Relaxed structures: Fm-3m Al(111) on Fddd Sc2S3(001)

11 cells of Al(111) on 2 of Sc2S3(001), with [2-31] along [100]; the film is strained by +4.0% and −2.2% in the plane and −0.4% along its normal. The learned potential PET-MAD placed the film on the substrate, for up to three pairs of terminations. DFT then relaxed up to 6 Å on each side of the interface, with the rest of the substrate held and the rest of the film rigid, and the same atoms of each slab alone.

The interface (Al66S48Sc32), relaxed in r2SCAN+rVV10:
146
Lattice="-4.2809 6.0181 0 -8.4602 -6.0181 0 0 0 48" pbc="T T F"
S -8.631 -1.587 6.957
S -2.26 -1.587 6.957
S -10.482 1.589 6.961
S -4.112 1.589 6.961
Sc -10.602 -3.004 7.221
Sc -4.231 -3.004 7.221
Sc -7.418 -3.007 8.697
Sc -9.556 0.003 8.733
Sc -3.186 0.003 8.733
Sc -5.329 3.011 8.697
S -11.659 -1.502 8.826
S -5.288 -1.502 8.826
S -7.459 1.504 8.826
S -1.088 1.504 8.826
S -6.328 -4.445 10.561
S -8.501 -1.571 10.562
S -4.239 1.573 10.561
S -6.412 4.447 10.562
Sc -4.231 -3.009 10.677
Sc -2.141 3.01 10.677
Sc -7.415 -3.009 12.438
Sc -5.326 3.009 12.438
S -9.531 -4.447 12.497
S -5.3 -1.571 12.497
S -7.441 1.571 12.497
S -3.211 4.447 12.497
Sc -6.371 0 14.231
Sc 0 0 14.231
S -6.379 -4.466 14.284
Sc -4.23 -3.009 14.337
S -8.452 -1.552 14.284
S -4.289 1.552 14.284
Sc -2.14 3.009 14.337
S -6.362 4.467 14.284
S -9.468 -4.535 16.07
Sc -7.415 -3.009 16.129
S -5.363 -1.483 16.07
S -7.378 1.483 16.07
Sc -5.326 3.009 16.129
S -3.273 4.535 16.07
S -6.408 -4.492 18.01
S -8.423 -1.526 18.01
Sc -6.371 0 17.952
Sc 0 0 17.952
S -4.318 1.526 18.01
S -6.333 4.492 18.01
Sc -9.556 0 19.744
Sc -3.185 0 19.744
Sc -7.415 -3.009 19.85
S -5.334 -1.457 19.797
S -7.407 1.457 19.797
S -1.037 1.457 19.797
Sc -5.326 3.009 19.85
S -3.244 4.561 19.797
S -8.486 -1.438 21.583
S -2.115 -1.438 21.583
Sc -6.371 0 21.642
Sc 0 0 21.642
S -10.626 1.438 21.583
S -4.255 1.438 21.583
Sc -9.557 -0.005 23.434
Sc -3.186 -0.007 23.442
S -11.655 -1.457 23.501
S -5.292 -1.444 23.496
S -7.454 1.442 23.508
S -1.074 1.423 23.501
Sc -10.573 -3.03 25.232
Sc -4.255 -3.011 25.235
S -8.505 -1.489 25.292
S -2.148 -1.486 25.325
Sc -6.371 -0.012 25.323
S -10.606 1.467 25.309
S -4.221 1.458 25.324
Sc -4.276 5.999 25.325
S -11.588 -1.564 27.049
Sc -9.554 -0.019 27.028
S -7.512 1.527 27.044
S -5.296 -1.538 27.075
Sc -3.185 -0.016 27.06
S -1.077 1.508 27.065
Al -8.795 -3.624 29.349
Al -6.034 -2.488 29.347
Al -11.126 -1.899 29.415
Al -7.964 1.821 29.411
Al -3.285 -1.445 29.71
Al -8.368 -0.938 29.658
Al -0.727 -0.337 29.681
Al -5.599 0.24 29.692
Al -10.705 0.843 29.664
Al -3.038 1.365 29.707
Al -5.311 2.97 29.655
Al -7.14 -3.729 31.862
Al -4.457 -2.68 31.89
Al -9.459 -2.125 31.869
Al -6.733 -1.036 31.922
Al -11.75 -0.481 31.909
Al -9.053 0.631 31.905
Al -1.326 1.185 31.905
Al -6.412 1.722 31.91
Al -3.677 2.824 31.927
Al -4.049 0.079 31.952
Al -6.003 4.445 31.95
Al -8.166 -4.999 34.184
Al -7.795 -2.263 34.184
Al -5.099 -1.169 34.184
Al -10.121 -0.622 34.184
Al -2.402 -0.075 34.184
Al -7.424 0.472 34.184
Al -4.728 1.567 34.184
Al -9.75 2.114 34.184
Al -2.031 2.661 34.184
Al -7.054 3.208 34.184
Al -4.357 4.302 34.184
Al -8.818 -3.54 36.471
Al -6.121 -2.445 36.471
Al -11.143 -1.898 36.471
Al -3.425 -1.351 36.471
Al -8.447 -0.804 36.471
Al -0.728 -0.257 36.471
Al -5.75 0.29 36.471
Al -10.773 0.837 36.471
Al -3.054 1.384 36.471
Al -8.076 1.931 36.471
Al -5.38 3.026 36.471
Al -7.177 -3.708 38.75
Al -4.481 -2.614 38.75
Al -9.503 -2.067 38.75
Al -6.807 -0.973 38.75
Al -11.829 -0.426 38.75
Al -4.11 0.121 38.75
Al -9.133 0.668 38.75
Al -1.414 1.215 38.75
Al -6.436 1.763 38.75
Al -3.739 2.857 38.75
Al -6.065 4.498 38.75
Al -8.219 -4.982 41.058
Al -5.523 -3.887 41.058
Al -7.849 -2.246 41.058
Al -5.152 -1.152 41.058
Al -10.175 -0.605 41.058
Al -2.456 -0.058 41.058
Al -7.478 0.489 41.058
Al -4.781 1.584 41.058
Al -2.085 2.678 41.058
Al -7.107 3.225 41.058
Al -4.411 4.319 41.058

The strained slab of Fm-3m Al(111) alone (Al66), relaxed in r2SCAN+rVV10:
66
Lattice="-4.2809 6.0181 0 -8.4602 -6.0181 0 0 0 25.6" pbc="T T F"
Al -8.742 -3.61 7.072
Al -6.042 -2.517 7.071
Al -11.067 -1.967 7.07
Al -3.346 -1.423 7.071
Al -8.37 -0.875 7.07
Al -0.652 -0.328 7.071
Al -5.671 0.218 7.071
Al -10.695 0.766 7.071
Al -2.978 1.313 7.071
Al -7.998 1.859 7.069
Al -5.302 2.954 7.071
Al -7.093 -3.789 9.376
Al -4.397 -2.696 9.376
Al -9.419 -2.149 9.376
Al -6.722 -1.055 9.378
Al -11.745 -0.508 9.377
Al -4.026 0.039 9.378
Al -9.048 0.587 9.377
Al -1.33 1.135 9.377
Al -6.351 1.681 9.378
Al -3.656 2.776 9.379
Al -5.981 4.417 9.379
Al -8.151 -5.044 11.658
Al -7.78 -2.309 11.658
Al -5.084 -1.215 11.658
Al -10.106 -0.668 11.658
Al -2.387 -0.12 11.658
Al -7.41 0.427 11.658
Al -4.713 1.521 11.658
Al -9.735 2.068 11.658
Al -2.017 2.615 11.658
Al -7.039 3.162 11.658
Al -4.342 4.256 11.658
Al -8.803 -3.585 13.945
Al -6.106 -2.491 13.945
Al -11.129 -1.944 13.945
Al -3.41 -1.397 13.945
Al -8.432 -0.85 13.945
Al -0.713 -0.303 13.945
Al -5.735 0.244 13.945
Al -10.758 0.791 13.945
Al -3.039 1.339 13.945
Al -8.061 1.886 13.945
Al -5.365 2.98 13.945
Al -7.162 -3.754 16.224
Al -4.466 -2.66 16.224
Al -9.488 -2.113 16.224
Al -6.792 -1.019 16.224
Al -11.814 -0.472 16.224
Al -4.095 0.075 16.224
Al -9.118 0.623 16.224
Al -1.399 1.17 16.224
Al -6.421 1.717 16.224
Al -3.724 2.811 16.224
Al -6.05 4.452 16.224
Al -8.205 -5.027 18.531
Al -7.834 -2.292 18.531
Al -5.137 -1.198 18.531
Al -10.16 -0.651 18.531
Al -2.441 -0.104 18.531
Al -7.463 0.444 18.531
Al -4.767 1.538 18.531
Al -9.789 2.085 18.531
Al -2.07 2.632 18.531
Al -7.092 3.179 18.531
Al -4.396 4.273 18.531
